Relaxed point defects in Y5SnTe5 (C2/m)

Each is one defect in a periodic cell, named by the atoms that it adds and removes. Nearby atoms may have rearranged, and its site needn't be the most stable one. Unless it was free, the lattice is the bulk crystal's, which may come from another functional.

One interstitial O atom (OSn6Te30Y30), relaxed in r2SCAN+rVV10 with the lattice free:
67
Lattice="-13.7557 0.0022 0.0135 9.6212 -9.2399 -8.2309 -9.6182 -9.2508 8.2466" pbc="T T T"
Y 0.123 -9.189 -6.781
Te 6.886 -9.223 -6.847
Te 4.182 -12.307 -5.482
Te -2.727 -9.282 -5.49
Y 4.078 -9.231 -5.477
Y -2.787 -6.215 -5.502
Te 4.16 -6.149 -5.464
Te -5.449 -12.313 -4.094
Te -5.502 -6.271 -4.089
Te 1.427 -9.234 -4.031
Y -1.306 -9.248 -2.755
Te -1.368 -6.16 -2.755
Y -1.275 -15.398 -2.709
Y -8.137 -12.331 -2.717
Te -1.373 -12.322 -2.675
Te -8.348 -9.256 -2.677
Y -8.186 -6.182 -2.692
Y -1.265 -3.086 -2.677
Te -10.979 -12.484 -1.734
Y -11.026 -15.46 -1.362
Te -4.09 -15.397 -1.369
Te -4.108 -9.244 -1.398
Te -10.975 -6.228 -1.365
Y -4.172 -6.161 -1.371
Y -11.068 -3.126 -1.438
Te -4.084 -3.076 -1.353
Y -4.216 -12.319 -1.315
Y -11.096 -9.469 -1.03
Sn -0.191 -9.048 -0.057
Sn -6.834 -18.473 0.03
Y -6.865 -15.385 0.025
Sn -13.714 -15.347 0.024
Sn -6.952 -12.309 0.049
Y -6.826 -9.233 0.005
Y -13.727 -6.097 0.027
Sn -6.841 -6.135 0.01
Y -6.847 -3.064 0.003
Sn -13.699 -3.029 0.045
Y -13.471 -12.119 0.114
O -11.662 -10.821 0.713
Y -9.914 -12.134 1.284
Y -2.639 -15.383 1.401
Te -9.618 -15.338 1.418
Te -2.7 -12.315 1.4
Y -2.704 -9.237 1.42
Y -9.535 -6.109 1.395
Te -2.738 -6.137 1.41
Y -2.635 -3.065 1.397
Te -9.615 -3.04 1.37
Te -9.34 -9.092 1.636
Y -12.297 -9.481 2.472
Y -5.549 -12.318 2.717
Y -5.518 -6.147 2.725
Te -5.477 -9.232 2.808
Te -12.332 -6.23 2.785
Y -12.37 -3.136 2.768
Te -12.582 -12.496 3.081
Te -8.273 -12.343 4.054
Te -15.039 -9.245 4.099
Te -8.209 -6.15 4.123
Te -11.001 -9.249 5.424
Te -17.853 -12.343 5.476
Y -17.731 -9.255 5.522
Te -17.829 -6.185 5.474
Y -13.781 -9.241 6.836
Te -20.545 -9.286 6.885
Y -9.598 -9.2 8.198
